Relaxed crystal structures

VFePt2 (P4/mmm), relaxed in r2SCAN:
{"group": "P4/mmm", "cell": {"a": 2.712, "c": 7.587}, "sites": [["V", "1a", 0, 0, 0], ["Fe", "1b", 0, 0, 0.5], ["Pt", "2h", 0.5, 0.5, 0.2463]]}
